Relaxed surfaces of Pd2AlGa (P21)

Miller indices refer to the conventional cell with roughly a = 9.8 Å, b = 4.9 Å, c = 4.9 Å, beta = 90.1°. A slab's termination, or an adsorbate's site, needn't be the most stable one. Unless it was free, the lattice is the bulk crystal's, which may come from another functional.

A (10-1) slab (8 Al, 8 Ga and 16 Pd atoms), relaxed in RPBE:
32
Lattice="4.9797 0 0 0 11.1149 0 0 0 21.5978" pbc="T T F"
Ga 4.307 8.38 7.117
Pd 3.241 2.668 7.259
Ga 3.102 5.256 7.385
Pd 4.276 10.933 7.478
Al 0.806 3.476 7.587
Pd 1.819 9.162 7.616
Al 1.764 0.622 7.783
Pd 0.64 6.127 7.764
Pd 3.18 7.082 9.291
Al 4.233 1.597 9.356
Pd 4.239 4.181 9.607
Al 3.261 9.821 9.587
Ga 0.756 7.98 9.672
Pd 1.759 2.416 9.895
Ga 1.698 5.043 10.061
Pd 0.755 10.716 10.064
Pd 3.245 0.399 11.534
Ga 4.187 6.072 11.537
Pd 4.249 8.699 11.703
Ga 3.246 3.134 11.925
Al 0.771 1.294 12.011
Pd 1.749 6.934 11.991
Al 1.743 9.518 12.241
Pd 0.69 4.033 12.307
Pd 3.13 4.988 13.833
Al 4.254 10.493 13.814
Pd 4.309 1.953 13.982
Al 3.296 7.639 14.011
Pd 1.787 0.182 14.12
Ga 0.613 5.859 14.213
Pd 0.751 8.447 14.339
Ga 1.818 2.735 14.481

A (10-1) slab with H added as an adsorbate (8 Al, 8 Ga, 1 H and 16 Pd atoms), relaxed in RPBE with the first 16 atoms held:
33
Lattice="4.9797 0 0 0 11.1149 0 0 0 21.5978" pbc="T T F"
Ga 4.307 8.38 5.867
Pd 3.241 2.668 6.009
Ga 3.102 5.256 6.135
Pd 4.276 10.933 6.228
Al 0.806 3.476 6.337
Pd 1.819 9.162 6.366
Al 1.764 0.622 6.533
Pd 0.64 6.127 6.514
Pd 3.18 7.082 8.041
Al 4.233 1.597 8.106
Al 3.261 9.821 8.337
Pd 4.239 4.181 8.357
Ga 0.756 7.98 8.422
Pd 1.759 2.416 8.645
Ga 1.698 5.043 8.811
Pd 0.755 10.716 8.814
Pd 3.253 0.404 10.28
Ga 4.205 6.095 10.271
Pd 4.243 8.718 10.524
Ga 3.252 3.131 10.668
Pd 1.775 6.936 10.722
Al 0.778 1.311 10.754
Al 1.739 9.521 10.963
Pd 0.689 4.049 11.05
Pd 3.137 5 12.549
Al 4.309 10.542 12.533
Pd 4.324 1.986 12.729
Pd 1.821 0.209 12.847
Al 3.32 7.633 12.81
Ga 0.615 5.887 12.939
Pd 0.796 8.496 13.137
Ga 1.829 2.749 13.234
H 2.322 8.491 14.028

A (10-1) slab with H added as an adsorbate (8 Al, 8 Ga, 1 H and 16 Pd atoms), relaxed in RPBE with the first 16 atoms held:
33
Lattice="4.9797 0 0 0 11.1149 0 0 0 21.5978" pbc="T T F"
Ga 4.307 8.38 5.867
Pd 3.241 2.668 6.009
Ga 3.102 5.256 6.135
Pd 4.276 10.933 6.228
Al 0.806 3.476 6.337
Pd 1.819 9.162 6.366
Al 1.764 0.622 6.533
Pd 0.64 6.127 6.514
Pd 3.18 7.082 8.041
Al 4.233 1.597 8.106
Al 3.261 9.821 8.337
Pd 4.239 4.181 8.357
Ga 0.756 7.98 8.422
Pd 1.759 2.416 8.645
Ga 1.698 5.043 8.811
Pd 0.755 10.716 8.814
Pd 3.244 0.396 10.291
Ga 4.203 6.073 10.28
Pd 4.245 8.705 10.502
Ga 3.264 3.118 10.674
Pd 1.77 6.928 10.723
Al 0.789 1.29 10.765
Al 1.749 9.508 10.934
Pd 0.702 4.041 11.06
Pd 3.15 4.964 12.578
Al 4.278 10.493 12.555
Pd 4.329 1.927 12.725
Al 3.34 7.596 12.753
Pd 1.826 0.106 12.929
Ga 0.637 5.875 12.95
Pd 0.833 8.479 13.088
Ga 1.837 2.677 13.213
H 2.152 9.55 13.677

A (10-1) slab with H added as an adsorbate (8 Al, 8 Ga, 1 H and 16 Pd atoms), relaxed in RPBE with the first 16 atoms held:
33
Lattice="4.9797 0 0 0 11.1149 0 0 0 21.5978" pbc="T T F"
Ga 4.307 8.38 5.867
Pd 3.241 2.668 6.009
Ga 3.102 5.256 6.135
Pd 4.276 10.933 6.228
Al 0.806 3.476 6.337
Pd 1.819 9.162 6.366
Al 1.764 0.622 6.533
Pd 0.64 6.127 6.514
Pd 3.18 7.082 8.041
Al 4.233 1.597 8.106
Al 3.261 9.821 8.337
Pd 4.239 4.181 8.357
Ga 0.756 7.98 8.422
Pd 1.759 2.416 8.645
Ga 1.698 5.043 8.811
Pd 0.755 10.716 8.814
Pd 3.236 0.386 10.274
Ga 4.163 6.063 10.284
Pd 4.215 8.676 10.448
Al 0.766 1.304 10.745
Ga 3.261 3.112 10.663
Pd 1.71 6.919 10.762
Pd 0.7 4.029 11.033
Al 1.723 9.496 11.008
Al 4.275 10.533 12.494
Pd 3.144 4.956 12.576
Pd 4.321 1.964 12.733
Pd 1.789 0.177 12.845
Al 3.184 7.57 12.761
Ga 0.616 5.779 12.983
Pd 0.631 8.399 13.116
Ga 1.82 2.716 13.235
H 4.077 8.657 13.956

A (10-1) slab with CO added as an adsorbate (8 Al, 1 C, 8 Ga, 1 O and 16 Pd atoms), relaxed in RPBE with the first 16 atoms held:
34
Lattice="4.9797 0 0 0 11.1149 0 0 0 21.5978" pbc="T T F"
Ga 4.307 8.38 5.867
Pd 3.241 2.668 6.009
Ga 3.102 5.256 6.135
Pd 4.276 10.933 6.228
Al 0.806 3.476 6.337
Pd 1.819 9.162 6.366
Al 1.764 0.622 6.533
Pd 0.64 6.127 6.514
Pd 3.18 7.082 8.041
Al 4.233 1.597 8.106
Al 3.261 9.821 8.337
Pd 4.239 4.181 8.357
Ga 0.756 7.98 8.422
Pd 1.759 2.416 8.645
Ga 1.698 5.043 8.811
Pd 0.755 10.716 8.814
Pd 3.249 0.399 10.269
Ga 4.153 6.061 10.271
Pd 4.292 8.7 10.516
Ga 3.246 3.114 10.668
Al 0.774 1.297 10.757
Pd 1.716 6.959 10.782
Pd 0.685 4.021 11.028
Al 1.765 9.524 10.985
Al 4.281 10.523 12.514
Pd 3.116 4.968 12.563
Pd 4.315 1.961 12.734
Al 3.289 7.615 12.733
Pd 1.808 0.188 12.854
Ga 0.597 5.795 12.932
Pd 0.751 8.426 13.23
Ga 1.816 2.72 13.252
C 0.994 8.66 15.155
O 1.102 8.809 16.294

A (10-1) slab with CO added as an adsorbate (8 Al, 1 C, 8 Ga, 1 O and 16 Pd atoms), relaxed in RPBE with the first 16 atoms held:
34
Lattice="4.9797 0 0 0 11.1149 0 0 0 21.5978" pbc="T T F"
Ga 4.307 8.38 5.867
Pd 3.241 2.668 6.009
Ga 3.102 5.256 6.135
Pd 4.276 10.933 6.228
Al 0.806 3.476 6.337
Pd 1.819 9.162 6.366
Al 1.764 0.622 6.533
Pd 0.64 6.127 6.514
Pd 3.18 7.082 8.041
Al 4.233 1.597 8.106
Al 3.261 9.821 8.337
Pd 4.239 4.181 8.357
Ga 0.756 7.98 8.422
Pd 1.759 2.416 8.645
Ga 1.698 5.043 8.811
Pd 0.755 10.716 8.814
Pd 3.215 0.395 10.292
Ga 4.207 6.053 10.279
Pd 4.276 8.688 10.494
Ga 3.276 3.113 10.666
Al 0.772 1.296 10.757
Pd 1.777 6.937 10.76
Al 1.771 9.495 10.913
Pd 0.714 4.029 11.078
Al 4.257 10.486 12.475
Pd 3.179 4.926 12.583
Pd 4.325 1.9 12.726
Al 3.401 7.526 12.743
Pd 1.828 0.058 13.013
Ga 0.671 5.869 12.97
Pd 0.857 8.504 13.14
Ga 1.839 2.642 13.21
C 1.696 9.767 14.594
O 1.845 9.799 15.753
